Relaxed structures from a DFT study of gaseous Mg(SiH3)2; name: bis(silyl)magnesium

They can include metastable forms and fragments. An ion may have rearranged or come apart. Learned potentials proposed many of the starting structures.

The neutral form of Mg(SiH3)2 (6 H, 1 Mg and 2 Si atoms, singlet), relaxed in ωB97X-D3(BJ):
9
pbc="F F F"
Mg 0 0 0
Si -0.206 -2.504 -0.491
H -0.996 -3.237 0.541
H 1.115 -3.196 -0.556
H -0.877 -2.79 -1.793
Si 0.206 2.504 0.491
H -1.07 3.247 0.275
H 1.221 3.185 -0.366
H 0.607 2.791 1.9

The cation of Mg(SiH3)2 (6 H, 1 Mg and 2 Si atoms, charge +1, doublet), relaxed in ωB97X-D3(BJ):
9
pbc="F F F"
Mg -0.001 -0.002 0
Si -0.21 -2.622 -0.505
H -0.949 -3.144 0.662
H 1.192 -3.074 -0.596
H -0.957 -2.675 -1.778
Si 0.211 2.625 0.505
H -1.127 3.152 0.171
H 1.29 3.065 -0.4
H 0.551 2.675 1.941

The anion of Mg(SiH3)2 (6 H, 1 Mg and 2 Si atoms, charge -1, doublet), relaxed in ωB97X-D3(BJ):
9
pbc="F F F"
Mg 0.124 0.675 1.337
Si -1.473 1.597 -0.567
H -2.262 2.85 -0.278
H -0.808 1.962 -1.873
H -2.564 0.663 -1.038
Si 1.476 -1.523 0.73
H 2.174 -2.246 1.855
H 0.719 -2.655 0.076
H 2.615 -1.324 -0.242

The neutral form of Mg(SiH3) (3 H, 1 Mg and 1 Si atoms, doublet), relaxed in ωB97X-D3(BJ):
5
pbc="F F F"
Mg 0.381 0.9 -2.216
Si -0.027 -0.064 0.157
H -1.208 -0.977 0.215
H 1.131 -0.857 0.666
H -0.278 0.998 1.177

The cation of Mg(SiH3) (3 H, 1 Mg and 1 Si atoms, charge +1, singlet), relaxed in ωB97X-D3(BJ):
5
pbc="F F F"
Mg -0.903 -1.769 1.088
Si 0.114 0.222 -0.137
H 0.79 1.005 0.916
H 1.037 -0.374 -1.121
H -1.038 0.916 -0.746

The anion of Mg(SiH3) (3 H, 1 Mg and 1 Si atoms, charge -1, singlet), relaxed in ωB97X-D3(BJ):
5
pbc="F F F"
Mg 2.094 1.083 -1.244
Si -0.104 -0.053 0.063
H -0.085 -1.553 0.311
H -0.436 0.438 1.463
H -1.469 0.085 -0.593
